Relaxed structures from a DFT study of an O vacancy near the interface of HfO2/SiO2 on Si0.5Ge0.5(001) strained to Si

They can include metastable forms and reference structures, such as a clean host or a free molecule. Learned potentials proposed many of the starting structures, and made any amorphous part.

A periodic cell (Ge40H4Hf33O129Si82, charge -2), relaxed in HSE06:
288
Lattice="10.8885 0 0 0 10.8885 0 1.0953 -0.3708 38.3968" pbc="T T T"
O 8.307 8.112 0.032
Si 9.452 9.259 0.149
Si 4.022 3.844 0.175
Si 4.019 9.428 0.226
Si 1.595 1.724 0.284
Si 1.959 7.051 0.25
Si 7.469 1.796 0.447
Si 9.097 3.6 0.447
Si 7.204 6.966 0.354
Si 0.193 8.099 1.441
Si 2.826 0.079 1.499
Ge 5.587 8.221 1.529
Si 8.464 0.03 1.573
Si 5.631 2.738 1.55
Si 3.012 5.48 1.573
Ge 0.062 2.788 1.674
Si 8.299 5.404 1.677
Si 4.243 1.37 2.913
Si 9.753 6.78 2.932
Ge 1.529 9.507 2.887
Ge 7.002 9.593 2.944
Ge 1.539 4.192 2.978
Ge 4.306 6.829 3.027
Ge 9.741 1.306 3.108
Ge 6.919 4.082 3.062
Si 5.573 0.019 4.344
Si 2.907 2.739 4.297
Si 8.377 8.161 4.284
Si 8.348 2.728 4.414
Si 0.157 5.487 4.407
Si 2.913 8.216 4.354
Ge 5.621 5.473 4.493
Ge 0.247 10.828 4.454
Ge 1.608 1.407 5.794
Ge 6.966 1.355 5.759
Ge 4.178 4.079 5.798
Si 9.711 4.092 5.784
Ge 1.558 6.844 5.758
Ge 7.059 6.868 5.808
Si 4.262 9.546 5.769
Ge 9.658 9.493 5.788
Si 2.946 0.022 7.182
Si 8.345 0.025 7.168
Ge 5.602 2.729 7.19
Si 11.054 2.729 7.171
Si 8.38 5.446 7.184
Si 2.893 5.497 7.186
Si 5.614 8.192 7.17
Ge 11.059 8.162 7.213
Ge 4.251 1.374 8.641
Si 9.697 1.369 8.554
Ge 1.552 4.103 8.559
Ge 6.99 4.112 8.596
Si 4.275 6.815 8.558
Ge 9.674 6.803 8.637
Ge 7.009 9.54 8.568
Ge 1.555 9.577 8.589
Si 2.95 8.188 9.929
Ge 5.661 0.003 10.032
Si 10.997 0 9.962
Si 8.352 2.703 9.956
Si 2.936 2.812 10.001
Ge 11.058 5.423 10.024
Si 5.582 5.454 9.979
Si 8.35 8.215 10.023
Ge 1.53 1.384 11.258
Ge 1.581 6.862 11.339
Si 4.291 4.123 11.448
Ge 9.616 4.08 11.41
Ge 6.956 6.823 11.36
Ge 4.279 9.496 11.412
Si 9.686 9.559 11.438
Ge 7.046 1.375 11.46
Si 2.925 0.088 12.654
Ge 11.02 2.656 12.736
Si 11.068 8.172 12.747
Si 5.672 2.757 12.837
Si 8.326 5.536 12.791
Si 2.947 5.56 12.766
Si 8.31 -0.067 12.916
Ge 5.653 8.148 12.912
Ge 1.549 4.129 14
Ge 1.588 9.599 14.033
Si 4.273 1.344 14.119
Ge 6.958 4.23 14.248
Si 9.643 6.937 14.156
Ge 9.708 1.289 14.283
Ge 4.224 6.825 14.379
Ge 7.053 9.413 14.48
Si 2.696 2.572 15.33
Si 10.849 5.292 15.286
Si 8.657 3.062 15.437
Si 4.943 4.823 15.445
Si 5.071 10.421 15.437
Si 0.535 0.199 15.522
Si 3.281 8.773 15.481
Si 9.098 8.704 15.71
O 1.58 1.437 15.764
O 9.792 4.162 15.914
H 0.707 5.905 16.412
H 5.28 0.004 16.841
O 8.069 2.37 16.811
O 3.028 3.198 16.81
O 5.288 5.317 17.043
O 2.547 8.688 16.998
O 0.494 10.45 17.055
O 8.92 8.018 17.292
Si 1.386 9.393 17.886
Si 2.603 3.342 18.329
Si 7.875 2.739 18.352
O 10.12 5.928 18.39
O 6.458 3.49 18.537
O 1.087 3.942 18.463
Si 5.322 4.643 18.479
Si 9.849 7.521 18.5
O 11.279 8.285 18.541
O 9.245 3.489 18.849
O 2.72 1.894 19.026
O 3.819 4.225 18.983
Si 10.534 4.49 18.985
O 2.104 10.182 19.128
O 7.629 1.418 19.243
O 5.899 5.633 19.652
Si 2.118 0.707 19.898
O 9.088 7.755 19.974
O 0.59 1.177 20.241
O 6.697 10.069 20.312
Si 7.574 0.537 20.568
O 10.742 4.702 20.578
O 9.14 0.205 20.891
Si 6.374 5.187 21.128
O 2.955 0.567 21.276
Si 10.427 0.992 21.413
O 7.823 4.553 21.444
Si 9.233 7.97 21.558
Hf 6.026 8.772 21.596
O 5.288 4.151 21.787
O 7.06 1.233 21.935
O 6.366 6.643 21.874
O 3.264 5.759 22.03
O 10.362 8.937 22.022
Hf 9.722 4.444 22.148
O 10.07 2.388 22.249
O 4.186 8.231 22.275
O 9.35 6.559 22.424
O 7.864 8.522 22.363
O 2.852 3.155 22.545
Si 3.901 4.365 22.543
O 1.585 7.709 22.51
O 11.105 0.274 22.705
Si 3.04 7.187 22.729
O 5.481 10.227 22.906
Hf 3.141 1.035 23.154
O 11.286 4.797 23.5
Hf 0.728 9.236 23.492
Hf 7.596 6.609 23.646
O 2.631 9.948 23.663
Hf 6.601 0.853 23.823
O 4.915 1.934 23.91
O 1.597 1.829 24.101
O 3.865 4.594 24.203
O 6.486 4.991 24.181
Hf 10.456 1.547 24.29
O 8.422 1.982 24.332
O 8.868 4.858 24.302
O 3.37 7.196 24.403
O 5.909 7.588 24.416
Hf 4.492 9.172 24.445
Hf 1.859 3.837 24.52
O 11.479 7.829 25.019
Hf 10.441 6.032 25.058
O 8.739 7.432 25.118
O 10.652 10.615 25.086
O 6.237 10.163 25.226
Hf 5.065 5.91 25.337
O 3.727 0.356 25.418
Hf 7.523 3.602 25.357
O 11.014 3.071 25.613
O 1.392 5.489 25.8
O 6.597 1.676 25.86
Hf 4.562 2.192 26.042
O 2.736 3.011 26.243
O 5.612 4.008 26.296
Hf 2.181 7.319 26.347
O 3.733 8.78 26.358
O 6.718 6.269 26.685
O 3.776 6.025 26.855
O 9.803 5.997 26.942
O 8.628 9.763 26.859
Hf 6.849 -0.236 27.076
Hf 8.322 7.576 27.109
Hf 10.548 10.421 27.129
O 1.476 0.77 27.201
O 1.308 9.123 27.214
Hf 3.046 10.473 27.239
O 8.01 3.752 27.256
O 9.949 1.449 27.387
Hf 0.961 2.709 27.494
O 4.72 0.902 27.688
O 6.514 8.836 27.893
Hf 6.534 4.914 28.24
O 1.97 6.905 28.409
O 10.002 7.937 28.35
O 7.284 1.14 28.519
O 10.41 3.912 28.539
Hf 8.897 2.497 28.717
O 2.258 3.791 28.659
O 4.927 3.686 28.824
Hf 3.404 5.469 28.831
O 8.051 6.17 28.888
Hf 9.981 5.857 29.075
O 5.241 6.4 29.188
O 2.8 9.718 29.21
O 10.644 10.325 29.212
Hf 0.858 8.508 29.312
Hf 5.619 1.878 29.54
O 0.946 1.866 29.696
O 7.321 3.459 29.749
Hf 5.787 8.34 29.718
O 5.431 10.495 29.997
O 3.75 1.508 30.229
O 11.088 6.934 30.442
Hf 2.381 2.971 30.535
O 9.295 1.869 30.605
O 2.918 5.105 30.714
O 7.4 8.218 30.698
Hf 10.918 0.483 30.919
Hf 3.632 10.37 30.859
O 9.565 4.646 31.082
O 4.434 8.483 31.223
O 0.928 9.353 31.22
O 5.873 2.496 31.579
Hf 7.953 3.236 31.736
O 1.97 0.839 31.932
O 1.086 3.681 31.991
Si 10.605 4.487 32.297
Si 7.738 8.401 32.264
O 3.529 3.381 32.394
O 7.097 4.92 32.412
O 9.196 7.837 32.515
Hf 11.186 7.859 32.478
O 9.901 0.091 32.608
O 2.421 7.209 32.587
O 7.492 9.943 32.647
Si 4.85 2.595 32.848
Hf 2.537 5.182 32.792
O 11.264 5.803 32.943
O 7.832 1.693 32.952
O 3.239 9.835 33.028
O 6.532 7.584 33.077
O 4.274 1.112 33.201
Si 8.433 0.24 33.257
Si 2.767 0.467 33.323
O 4.758 5.949 33.27
Hf 4.081 7.947 33.291
O 9.795 3.57 33.395
Si 6.405 5.936 33.423
O 5.448 3.308 34.182
O 11.198 8.714 34.26
O 1.937 0.771 34.631
O 2.47 5.207 34.744
O 7.212 5.842 34.831
O 8.279 0.06 34.874
Si 10.006 3.42 35.063
O 3.444 7.615 35.137
O 11.53 2.865 35.396
O 3.5 2.522 35.64
O 8.804 2.494 35.568
O 9.656 4.903 35.576
O 9.284 7.452 35.562
Si 5.125 2.783 35.715
Si 10.774 8.134 35.701
O 6.211 1.556 35.821
Si 1.975 1.934 35.774
Si 8.512 6.049 35.8
Si 2.469 6.455 35.771
Si 7.822 1.234 35.887
O 11.849 6.977 36.029
O 10.835 9.203 36.942
O 5.459 3.776 36.956
O 1.895 1.224 37.216
O 2.882 5.887 37.227
O 7.902 5.958 37.29
O 8.147 0.782 37.382
H 5.705 9.605 37.37
H 10.639 3.622 37.492
O 3.992 7.943 38.197
O 3.936 2.36 38.382

A periodic cell (Ge80H8Hf66O259Si164), relaxed in HSE06:
577
Lattice="10.8885 10.8885 0 -10.8885 10.8885 0 1.0953 -0.3708 38.3968" pbc="T T T"
O -8.043 13.614 0.02
O 2.846 13.616 0.021
O -2.573 8.106 0.07
Si -1.43 9.255 0.15
O -2.574 18.995 0.072
Si -1.43 20.144 0.15
Si 1.964 7.044 0.247
Si -6.861 9.429 0.237
Si 4.027 9.428 0.238
Si -6.863 14.73 0.173
Si 4.027 14.731 0.173
Si 1.966 17.933 0.245
Si 1.595 1.719 0.278
Si 1.597 12.608 0.278
Si -3.677 6.955 0.353
Si -3.418 12.678 0.446
Si 7.472 12.68 0.445
Si -3.677 17.843 0.354
Si -1.785 3.601 0.453
Si -1.786 14.488 0.454
Si 0.199 8.095 1.449
Si 0.201 18.983 1.448
Ge -5.292 8.215 1.532
Ge 5.596 8.214 1.535
Si -8.061 10.968 1.509
Si 2.828 10.968 1.509
Si 3.01 5.47 1.581
Si -2.425 10.912 1.578
Si 8.464 10.913 1.578
Si -5.252 13.625 1.558
Si 5.638 13.626 1.559
Si 3.013 16.36 1.581
Ge 0.064 2.784 1.676
Si -2.586 5.397 1.692
Ge 0.064 13.673 1.675
Si -2.586 16.285 1.693
Si -1.133 6.777 2.939
Ge -9.357 9.506 2.892
Ge 1.53 9.506 2.891
Si -6.645 12.257 2.918
Si 4.245 12.258 2.917
Si -1.131 17.666 2.938
Ge 1.537 4.183 2.984
Ge -6.583 6.833 3.026
Ge 4.302 6.831 3.026
Ge -3.887 9.586 2.952
Ge 7.003 9.587 2.952
Ge 1.538 15.073 2.982
Ge -1.148 1.309 3.109
Ge -3.971 4.083 3.074
Ge -1.149 12.197 3.108
Ge -3.973 14.97 3.072
Si -2.515 8.151 4.303
Si 5.572 10.905 4.35
Si -7.984 13.619 4.312
Si 2.905 13.621 4.311
Si -2.511 19.042 4.301
Si -2.54 2.727 4.423
Si 0.154 5.479 4.414
Si -7.976 8.215 4.364
Si 2.909 8.215 4.363
Si -5.317 10.903 4.35
Si -2.542 13.614 4.421
Si 0.156 16.368 4.412
Ge -5.267 5.483 4.499
Ge 5.617 5.479 4.497
Ge -10.64 10.831 4.454
Ge 0.246 10.83 4.453
Ge 1.601 1.397 5.814
Si -1.181 4.091 5.796
Ge 4.176 4.086 5.8
Ge 1.558 6.834 5.761
Ge -3.835 6.864 5.841
Ge 7.053 6.862 5.829
Si -6.628 9.546 5.779
Ge -1.226 9.496 5.787
Si 4.259 9.546 5.775
Ge 9.666 9.497 5.789
Ge -3.919 12.232 5.762
Ge 6.969 12.236 5.763
Ge 1.6 12.285 5.81
Si -1.18 14.978 5.79
Ge 4.178 14.978 5.797
Ge 1.561 17.722 5.76
Si 0.156 2.729 7.192
Si -2.501 5.438 7.215
Si 2.887 5.493 7.199
Si -5.289 8.197 7.201
Ge 0.171 8.158 7.212
Si 5.602 8.194 7.188
Si -7.945 10.897 7.204
Si -2.545 10.9 7.176
Si 2.942 10.898 7.201
Si 8.345 10.905 7.175
Ge -5.282 13.618 7.182
Si 0.155 13.616 7.188
Ge 5.606 13.625 7.18
Si -2.504 16.325 7.202
Si 2.891 16.383 7.2
Ge 0.177 19.046 7.212
Ge -3.906 4.102 8.613
Ge 1.543 4.107 8.577
Si -6.633 6.815 8.587
Si 4.262 6.812 8.575
Ge -3.879 9.541 8.594
Ge 7.01 9.536 8.58
Ge -9.334 9.552 8.61
Ge 1.551 9.553 8.606
Si -1.204 12.245 8.562
Ge -6.63 12.27 8.637
Ge 4.256 12.276 8.628
Si 9.683 12.25 8.567
Ge -3.902 14.988 8.603
Ge 1.545 14.993 8.57
Ge -1.2 17.691 8.644
Ge -1.197 6.808 8.657
Si 2.937 2.81 9.999
Si 5.582 5.45 9.984
Si -7.96 8.168 9.99
Si -2.546 8.198 10.043
Si 2.934 8.167 9.972
Si 8.345 8.195 10.028
Ge -5.217 10.923 10.05
Si 0.102 10.876 9.965
Ge 5.673 10.922 10.025
Si 10.988 10.873 9.963
Si -2.554 13.572 9.972
Si 8.333 13.577 9.984
Si 2.933 13.697 9.998
Si 5.58 16.346 9.996
Ge 0.198 5.445 10.068
Ge 0.191 16.328 10.053
Ge 1.535 1.371 11.228
Ge 1.539 12.255 11.238
Ge -1.278 4.084 11.4
Si 4.294 4.12 11.449
Ge -3.938 6.813 11.394
Ge 6.962 6.8 11.37
Ge -6.598 9.516 11.408
Si -1.216 9.548 11.443
Ge 4.283 9.529 11.381
Si 9.667 9.543 11.438
Ge -1.257 14.944 11.386
Si 4.282 15.013 11.447
Ge 1.605 6.853 11.453
Ge -3.861 12.29 11.525
Ge 7.025 12.266 11.515
Ge 1.564 17.745 11.451
Si -7.978 10.975 12.636
Si 2.916 10.972 12.645
Ge 0.147 2.653 12.681
Ge 0.156 13.526 12.704
Si -2.606 5.474 12.818
Si 0.155 8.194 12.8
Si -2.587 16.337 12.777
Si 2.964 16.405 12.833
Si 0.117 19.077 12.824
Si 3.004 5.513 12.855
Ge -5.238 8.177 12.921
Ge 5.647 8.18 12.86
Si -2.561 10.833 12.928
Si 8.325 10.812 12.932
Si 5.608 13.643 12.875
Si -5.272 13.665 12.905
Ge 1.54 4.081 14.001
Ge -9.306 9.623 14.024
Ge 1.616 9.594 14.039
Ge 1.537 14.972 14.02
Si -6.66 12.205 14.141
Si 4.235 12.207 14.145
Si -1.213 6.831 14.153
Ge 9.725 12.199 14.225
Si -1.274 17.694 14.166
Ge -1.139 12.167 14.254
Ge 6.942 15.023 14.311
Ge -3.903 15.06 14.329
Ge 4.279 6.886 14.402
Ge 4.178 17.788 14.398
Ge -3.879 9.523 14.488
Ge 7.001 9.457 14.466
Si 2.625 2.511 15.35
Si -0.008 5.23 15.328
Si -0.022 16.121 15.339
Si 2.632 13.401 15.372
Si 0.518 0.233 15.481
Si -2.203 2.992 15.481
Si -7.68 8.813 15.537
Si 3.276 8.786 15.525
Si -5.864 10.45 15.514
Si 5.057 10.444 15.494
Si 0.556 11.077 15.518
Si -2.181 13.865 15.489
Si 6.117 6.008 15.648
Si -5.057 5.787 15.661
Si 8.013 7.605 15.747
Si -2.637 7.832 15.774
O 1.551 1.418 15.916
O -1.089 4.12 15.924
O 1.562 12.294 15.916
O -1.072 14.991 15.953
O -3.836 6.778 16.088
H 0.74 5.877 16.426
H 0.722 16.787 16.43
O 3.116 3.309 16.677
O 3.101 14.179 16.719
O -2.709 13.093 16.826
O 8.172 13.112 16.824
O 0.342 10.274 16.93
H -5.617 10.937 16.901
H 5.318 10.92 16.882
O 0.236 21.21 16.879
O 2.516 8.685 17.004
O 2.408 19.604 16.997
O 5.469 5.686 17.125
O 5.134 16.303 17.079
O -1.931 8.059 17.247
O -2.218 18.703 17.274
Si 1.191 20.303 17.839
Si 1.317 9.369 17.877
Si 2.664 3.423 18.226
O -4.352 14.484 18.214
O -0.811 5.91 18.329
Si -2.994 13.614 18.328
Si 7.905 13.622 18.334
Si 2.629 14.244 18.266
O 6.53 14.469 18.255
O 1.141 4.022 18.363
Si 5.433 4.749 18.431
O 1.114 14.856 18.386
O -0.81 16.77 18.351
O 0.187 19.188 18.445
Si -1.062 7.497 18.509
O 0.371 8.241 18.54
Si 5.342 15.537 18.473
Si -1.188 18.334 18.492
O -1.595 3.464 18.791
O 3.909 4.309 18.814
O -1.611 14.331 18.814
O -8.157 12.847 18.896
O 2.7 12.763 18.88
Si -0.323 4.491 18.958
O -9.007 10.314 18.999
O 3.861 15.064 18.958
Si -0.336 15.351 18.98
O 1.996 10.243 19.054
O -3.425 12.407 19.287
O 7.497 12.404 19.29
O -4.945 5.585 19.646
O 6.01 5.591 19.679
Si -8.811 11.703 19.823
O -1.843 7.754 19.938
Si 2.101 11.645 19.861
O -1.901 18.601 19.955
O 0.597 1.364 20.221
O 0.604 12.165 20.232
O -4.19 10.084 20.298
O 6.716 10.08 20.303
O -0.116 4.708 20.533
Si -3.33 11.448 20.57
Si 7.577 11.443 20.573
O -0.121 15.579 20.552
O 9.176 11.168 20.748
O -1.733 11.17 20.754
Si -4.476 5.194 21.147
O -7.94 11.492 21.162
O 2.973 11.49 21.204
Si -4.465 16.072 21.184
Si -0.464 1.062 21.374
O -3.03 4.541 21.401
Si -0.471 11.927 21.387
Si -1.656 7.995 21.535
O -3.027 15.412 21.452
Si -1.668 18.867 21.543
Hf -4.855 8.805 21.623
Hf 6.041 8.802 21.628
O -4.474 6.668 21.843
O -5.579 15.042 21.785
O 5.315 15.054 21.786
O 6.411 6.658 21.88
O -0.486 8.944 21.918
O -0.496 19.826 21.901
O 3.292 5.77 22.001
O -3.785 12.103 21.965
O 7.122 12.094 21.969
O 3.286 16.656 22.001
Hf -1.137 4.48 22.142
O -0.834 2.427 22.239
O -6.7 8.237 22.198
O 4.196 8.237 22.216
O -0.824 13.305 22.239
Hf -1.131 15.356 22.167
O -1.541 6.582 22.383
O -2.996 8.571 22.358
O 7.89 8.562 22.377
O -1.538 17.464 22.404
O 2.876 3.162 22.497
Si 3.916 4.377 22.534
O 1.599 7.713 22.475
O 2.885 14.048 22.517
Si 3.921 15.268 22.536
O 1.595 18.603 22.465
O 0.185 0.286 22.642
Si 3.058 7.198 22.702
O 0.168 11.165 22.667
Si 3.054 18.089 22.695
O -5.444 10.267 22.9
O 5.459 10.261 22.906
Hf -7.729 11.934 23.08
Hf 3.171 11.935 23.118
Hf 0.732 9.24 23.449
Hf 0.726 20.129 23.433
O 0.422 4.819 23.473
O 0.426 15.707 23.487
O -8.267 9.972 23.593
O 2.627 9.966 23.61
Hf -3.274 6.649 23.655
Hf -3.272 17.532 23.676
Hf -4.281 11.746 23.851
Hf 6.617 11.743 23.857
O -5.977 12.826 23.894
O 4.93 12.834 23.905
O 1.615 1.826 24.041
O 1.61 12.714 24.049
O 3.868 4.605 24.186
O -4.382 5.025 24.156
O 3.872 15.505 24.188
O -4.385 15.903 24.163
Hf -0.422 1.55 24.272
O -2 4.878 24.269
Hf -0.424 12.435 24.286
O -2.453 12.879 24.337
O 8.437 12.88 24.337
O -1.999 15.765 24.291
O 3.385 7.217 24.374
O -4.974 7.624 24.374
O 5.916 7.616 24.398
O 3.383 18.116 24.367
Hf 1.869 3.836 24.503
Hf -6.417 9.209 24.452
Hf 4.481 9.199 24.455
Hf 1.876 14.725 24.512
O 0.609 7.834 24.983
O 10.668 10.616 25.05
O 0.612 18.726 24.974
Hf -0.431 6.041 25.058
O -2.123 7.453 25.111
O -0.216 10.613 25.065
Hf -0.428 16.932 25.068
O -2.118 18.344 25.125
O -4.638 10.164 25.218
O 6.251 10.165 25.226
Hf 5.074 5.923 25.326
Hf 7.533 14.508 25.343
Hf 5.077 16.822 25.319
O -7.148 11.219 25.394
O 3.742 11.233 25.391
Hf -3.359 14.503 25.35
O 0.145 3.07 25.581
O 0.148 13.96 25.591
O 1.407 5.49 25.785
O 1.41 16.381 25.792
O -4.29 12.574 25.851
O 6.609 12.574 25.861
Hf -6.327 13.081 26.026
Hf 4.574 13.087 26.039
O 2.739 3.011 26.218
O 2.747 13.899 26.223
Hf 2.187 7.324 26.338
O -5.277 14.9 26.267
O 5.62 14.908 26.259
Hf 2.189 18.215 26.335
O -7.148 8.782 26.353
O 3.738 8.784 26.352
O -4.157 6.278 26.658
O 6.734 6.269 26.661
O 3.785 6.036 26.839
O -2.251 9.774 26.849
O 3.788 16.927 26.835
O -1.069 6.005 26.934
O 8.642 9.775 26.853
O -1.065 16.892 26.944
Hf -2.554 7.588 27.111
Hf 8.334 7.587 27.12
Hf -0.33 10.43 27.118
Hf 10.561 10.437 27.109
Hf -4.034 10.65 27.081
Hf 6.858 10.65 27.087
O 1.488 0.779 27.179
O -2.869 3.762 27.238
O 1.312 9.125 27.2
Hf -7.839 10.477 27.238
Hf 3.05 10.478 27.236
O 1.487 11.666 27.185
O -2.873 14.646 27.245
O 1.309 20.014 27.197
O -0.927 1.464 27.368
O -0.929 12.348 27.37
Hf 0.968 2.717 27.486
Hf 0.968 13.603 27.491
O -6.169 11.796 27.672
O 4.725 11.789 27.674
O -4.353 8.829 27.888
O 6.539 8.827 27.891
Hf -4.346 4.924 28.224
Hf -4.346 15.811 28.232
O -0.882 7.942 28.348
O 1.971 6.906 28.394
O 1.976 17.799 28.393
O -0.887 18.826 28.359
O -0.47 3.92 28.527
O -3.599 12.033 28.508
O 7.293 12.034 28.513
O -0.472 14.803 28.533
O 2.274 3.79 28.645
O 2.272 14.68 28.646
Hf -1.984 13.387 28.709
Hf 8.905 13.392 28.706
Hf 3.409 5.474 28.821
O -5.95 14.578 28.807
O 4.941 14.57 28.791
Hf 3.408 16.364 28.817
O -2.831 6.18 28.873
O -2.832 17.064 28.88
Hf -0.899 5.863 29.074
Hf -0.9 16.747 29.081
O -5.639 6.401 29.172
O 5.248 6.403 29.174
O -8.089 9.723 29.2
O 2.804 9.723 29.199
O -0.233 10.333 29.198
O 10.656 10.334 29.19
Hf 0.864 8.515 29.304
Hf 0.861 19.402 29.303
Hf -5.263 12.776 29.53
Hf 5.628 12.776 29.531
O 0.954 1.872 29.682
Hf -5.087 8.338 29.717
Hf 5.8 8.339 29.72
O 0.955 12.76 29.685
O -3.559 14.354 29.74
O 7.33 14.359 29.736
O -5.453 10.488 29.972
O 5.437 10.489 29.976
O -7.127 12.4 30.225
O 3.763 12.401 30.224
O 0.207 6.941 30.439
O 0.213 17.825 30.44
Hf 2.388 2.975 30.527
Hf 2.39 13.864 30.528
O -1.589 12.76 30.596
O 9.3 12.763 30.593
O 2.922 5.111 30.702
O -3.478 8.219 30.702
O 7.41 8.218 30.704
O 2.931 15.998 30.701
Hf -7.247 10.371 30.847
Hf 3.641 10.371 30.848
Hf 0.037 11.376 30.911
Hf 10.923 11.376 30.905
O -1.314 4.65 31.081
O -1.315 15.537 31.085
O -6.442 8.486 31.22
O 4.444 8.486 31.222
O 0.935 9.36 31.212
O 0.927 20.248 31.21
O -5.003 13.385 31.574
O 5.885 13.39 31.573
Hf -2.928 14.128 31.728
Hf 7.961 14.131 31.726
O 1.976 0.848 31.924
O 1.98 11.737 31.926
O 1.097 3.688 31.987
O 1.098 14.579 31.986
Si -0.272 4.494 32.294
Si -3.141 8.409 32.267
Si 7.747 8.408 32.269
Si -0.272 15.382 32.297
O 3.542 3.391 32.385
O -3.78 4.923 32.418
O 3.541 14.279 32.388
O -3.781 15.809 32.419
O -1.683 7.846 32.524
Hf 0.305 7.866 32.471
O -1.684 18.732 32.524
Hf 0.305 18.754 32.471
O 2.432 7.216 32.588
O -3.388 9.952 32.648
O -0.976 10.985 32.604
O 9.911 10.987 32.6
O 2.432 18.105 32.586
O 7.5 9.951 32.65
Hf 2.549 5.19 32.783
Si -6.029 13.489 32.841
Si 4.861 13.491 32.842
Hf 2.55 16.079 32.782
O 0.386 5.811 32.939
O 0.386 16.699 32.942
O -7.642 9.842 33.02
O 3.25 9.843 33.023
O -3.041 12.594 32.959
O 7.846 12.594 32.955
O -4.346 7.591 33.083
O 6.542 7.59 33.084
O -6.61 12.01 33.205
O 4.283 12.011 33.206
O 4.766 5.955 33.272
Hf -6.796 7.956 33.285
Hf 4.092 7.955 33.287
Si -2.443 11.135 33.253
Si 8.444 11.137 33.251
Si -8.116 11.363 33.313
Si 2.777 11.364 33.316
O 4.767 16.845 33.27
O -1.076 3.577 33.4
Si -4.474 5.942 33.423
Si 6.413 5.941 33.424
O -1.074 14.464 33.402
O -5.437 14.2 34.182
O 5.453 14.202 34.183
O 0.323 8.711 34.266
O 0.323 19.6 34.266
O 1.947 0.777 34.628
O 1.95 11.667 34.629
O 2.474 5.21 34.743
O 2.476 16.099 34.741
O -3.67 5.846 34.837
O -3.67 16.732 34.838
O -2.593 10.954 34.875
O 8.296 10.957 34.873
Si -0.87 3.425 35.06
O 3.455 7.62 35.143
Si -0.869 14.312 35.062
O 3.455 18.509 35.142
O 0.65 2.869 35.416
O 0.651 13.758 35.419
O -1.22 4.904 35.59
O -1.596 7.454 35.584
O -2.065 13.386 35.587
O 8.822 13.389 35.586
O -1.221 15.791 35.592
O -1.595 18.341 35.584
O 3.51 2.521 35.663
Si -0.103 8.132 35.7
O 3.512 13.412 35.663
Si -5.754 13.672 35.708
Si 5.135 13.674 35.709
Si -0.103 19.02 35.7
Si 1.983 1.936 35.77
Si -2.367 6.048 35.797
Si 2.479 6.459 35.763
O -4.664 12.452 35.829
O 6.225 12.453 35.829
Si 1.985 12.826 35.771
Si -2.368 16.936 35.798
Si 2.481 17.347 35.762
Si -3.054 12.127 35.882
Si 7.835 12.129 35.882
O 0.974 6.983 36.053
O 0.975 17.872 36.053
O -0.051 9.2 36.954
O -5.427 14.659 36.967
O 5.464 14.66 36.967
O -0.051 20.088 36.954
O 1.902 1.222 37.22
O 2.894 5.888 37.228
O 1.904 12.111 37.22
O 2.896 16.777 37.227
O -2.978 5.954 37.296
O -2.978 16.844 37.298
H -5.172 9.611 37.388
H 5.717 9.608 37.389
O -2.742 11.672 37.388
O 8.148 11.674 37.387
H -0.229 3.652 37.514
H -0.23 14.54 37.515
O -6.888 7.942 38.226
O 3.999 7.941 38.228
